Relaxed crystal structures

CoTi2O5 (Cmcm), relaxed in r2SCANh:
{"group": "Cmcm", "cell": {"a": 3.707, "b": 9.696, "c": 10.062}, "sites": [["Co", "4c", 0, 0.191, 0.25], ["Ti", "8f", 0, 0.1335, 0.5675], ["O", "4c", 0, 0.7857, 0.25], ["O", "8f", 0, 0.0465, 0.1118], ["O", "8f", 0, 0.3141, 0.06]]}

ScTiO3 (R-3), relaxed in r2SCAN+U:
{"group": "R-3", "cell": {"a": 5.281, "c": 13.923}, "sites": [["Sc", "6c", 0, 0, 0.1443], ["Ti", "6c", 0, 0, 0.3501], ["O", "18f", 0.0272, 0.3656, 0.9189]]}
